Relaxed crystal structures

V7Rh (Im-3m), relaxed in r2SCAN:
{"group": "Im-3m", "cell": {"a": 5.952}, "sites": [["V", "6b", 0, 0.5, 0.5], ["V", "8c", 0.25, 0.25, 0.25], ["Rh", "2a", 0, 0, 0]]}

V3Rh (Pm-3n), relaxed in r2SCAN:
{"group": "Pm-3n", "cell": {"a": 4.747}, "sites": [["V", "6c", 0.25, 0, 0.5], ["Rh", "2a", 0, 0, 0]]}

VRh (Cmmm), relaxed in r2SCAN:
{"group": "Cmmm", "cell": {"a": 5.744, "b": 6.7, "c": 2.793}, "sites": [["V", "4g", 0.2945, 0, 0], ["Rh", "4j", 0, 0.2164, 0.5]]}

V6RhSi (Pm-3), relaxed in r2SCAN:
{"group": "Pm-3", "cell": {"a": 4.713}, "sites": [["V", "6f", 0.2517, 0, 0.5], ["Rh", "1a", 0, 0, 0], ["Si", "1b", 0.5, 0.5, 0.5]]}

V2RhIr (Pmmm), relaxed in r2SCAN:
{"group": "Pmmm", "cell": {"a": 5.74, "b": 6.718, "c": 2.802}, "sites": [["V", "2i", 0.2967, 0, 0], ["V", "2k", 0.2051, 0.5, 0], ["Rh", "2n", 0, 0.2167, 0.5], ["Ir", "2p", 0.5, 0.2834, 0.5]]}

V6CoRh (Pm-3), relaxed in r2SCAN:
{"group": "Pm-3", "cell": {"a": 4.686}, "sites": [["V", "6f", 0.2541, 0, 0.5], ["Rh", "1a", 0, 0, 0], ["Co", "1b", 0.5, 0.5, 0.5]]}

V11Rh5 (P-4m2), relaxed in r2SCAN:
{"group": "P-4m2", "cell": {"a": 4.739, "c": 9.548}, "sites": [["Rh", "1a", 0, 0, 0], ["V", "2e", 0, 0, 0.2532], ["V", "1d", 0, 0, 0.5], ["Rh", "2g", 0, 0.5, 0.8664], ["Rh", "2g", 0, 0.5, 0.3714], ["V", "4k", 0.2556, 0.5, 0.1224], ["V", "4k", 0.2518, 0.5, 0.6222]]}

V11Co2Rh3 (P-4m2), relaxed in r2SCAN:
{"group": "P-4m2", "cell": {"a": 4.683, "c": 9.437}, "sites": [["Rh", "1a", 0, 0, 0], ["V", "2e", 0, 0, 0.2513], ["V", "1d", 0, 0, 0.5], ["Co", "2g", 0, 0.5, 0.8682], ["Rh", "2g", 0, 0.5, 0.3728], ["V", "4k", 0.2568, 0.5, 0.1195], ["V", "4k", 0.2483, 0.5, 0.6281]]}

V6FeRh (Pm-3), relaxed in r2SCAN:
{"group": "Pm-3", "cell": {"a": 4.7}, "sites": [["V", "6f", 0.2541, 0, 0.5], ["Rh", "1a", 0, 0, 0], ["Fe", "1b", 0.5, 0.5, 0.5]]}

V2RuRh (Pmmm), relaxed in r2SCAN:
{"group": "Pmmm", "cell": {"a": 5.776, "b": 6.598, "c": 2.83}, "sites": [["V", "2i", 0.29, 0, 0], ["V", "2k", 0.221, 0.5, 0], ["Rh", "2n", 0, 0.2193, 0.5], ["Ru", "2p", 0.5, 0.2811, 0.5]]}
